Relaxed surfaces of Nb3Te2 (I4/mmm)

Miller indices refer to the conventional cell with roughly a = 3.5 Å, c = 18.9 Å. A slab's termination, or an adsorbate's site, needn't be the most stable one. Unless it was free, the lattice is the bulk crystal's, which may come from another functional.

A (001) slab with O added as an adsorbate (6 Nb, 1 O and 4 Te atoms), relaxed in RPBE with the first 6 atoms held:
11
Lattice="3.503 3.503 0 -3.503 3.503 0 0 0 20.7979" pbc="T T F"
Te 0 0 6.11
Te 0 3.503 6.11
Nb -1.751 1.751 7.634
Nb 1.751 1.751 7.634
Nb 0 0 9.149
Nb 0 3.503 9.149
Nb -1.801 1.913 10.809
Nb -1.801 5.093 10.809
O -0.535 3.503 11.134
Te 1.63 3.503 13.051
Te -2.642 3.503 13.167

A (001) slab with O added as an adsorbate (6 Nb, 1 O and 4 Te atoms), relaxed in RPBE with the first 6 atoms held:
11
Lattice="3.503 3.503 0 -3.503 3.503 0 0 0 20.7979" pbc="T T F"
Te 0 0 6.11
Te 0 3.503 6.11
Nb -1.751 1.751 7.634
Nb 1.751 1.751 7.634
Nb 0 0 9.149
Nb 0 3.503 9.149
Nb 1.751 1.751 10.691
Nb 1.751 5.254 10.761
Te -0.001 3.502 12.189
Te 3.502 3.502 12.189
O 1.751 1.751 12.771

A (001) slab (6 Nb and 4 Te atoms), relaxed in RPBE with the first 6 atoms held:
10
Lattice="3.503 3.503 0 -3.503 3.503 0 0 0 20.7979" pbc="T T F"
Te 0 0 6.11
Te 0 3.503 6.11
Nb -1.751 1.751 7.634
Nb 1.751 1.751 7.634
Nb 0 0 9.149
Nb 0 3.503 9.149
Nb -1.75 1.752 10.655
Nb -1.75 5.254 10.655
Te 0 0 12.192
Te 0.003 3.503 12.192
